Relaxed surfaces of Zn3Mg5Se16 (R-3)

Miller indices refer to the conventional cell with roughly a = 9.0 Å, c = 22.1 Å. A slab's termination, or an adsorbate's site, needn't be the most stable one. Unless it was free, the lattice is the bulk crystal's, which may come from another functional.

A (01-12) slab (10 Mg, 32 Se and 6 Zn atoms), relaxed in r2SCAN+rVV10 with the first 24 atoms held:
48
Lattice="9.0195 0 0 0 9.02 0 0 0 25.3059" pbc="T T F"
Se 6.768 1.317 10.319
Se 5.824 6.762 10.31
Se 1.276 2.294 10.377
Se 2.213 5.777 10.376
Mg 0.001 0 11.039
Mg 4.511 0 11.039
Zn 0.001 4.51 11.039
Mg 4.511 4.51 11.039
Se 6.809 3.243 11.702
Se 7.745 6.726 11.701
Se 3.197 2.258 11.768
Se 2.254 7.703 11.759
Se 5.472 0 13.549
Se 0.977 4.51 13.538
Se 0.042 0.977 13.563
Se 4.464 5.494 13.56
Zn 2.256 2.255 14.228
Mg 6.766 2.255 14.228
Zn 2.256 6.765 14.228
Mg 6.766 6.765 14.228
Se 3.535 0 14.918
Se 4.47 3.533 14.893
Se 8.06 4.51 14.907
Se 0.048 8.036 14.896
Se 0.039 1.061 7.043
Se 1.047 4.592 7.023
Se 4.716 5.642 7.049
Se 5.594 0.19 7.073
Mg 2.392 6.71 7.936
Zn 7.026 2.232 8.037
Mg 2.239 2.42 7.951
Zn 6.621 7.078 7.992
Se 3.605 0.092 8.399
Se 4.658 3.646 8.369
Se 8.145 4.545 8.439
Se 8.999 8.087 8.363
Se 1.367 2.326 16.805
Se 2.339 5.91 16.831
Se 6.757 1.329 16.894
Se 5.885 6.877 16.873
Zn 4.402 0.215 17.234
Mg 4.66 4.501 17.31
Mg 8.984 4.66 17.33
Mg 0.136 8.977 17.329
Se 3.303 2.327 18.196
Se 6.856 3.301 18.248
Se 2.445 7.865 18.199
Se 7.821 6.872 18.275
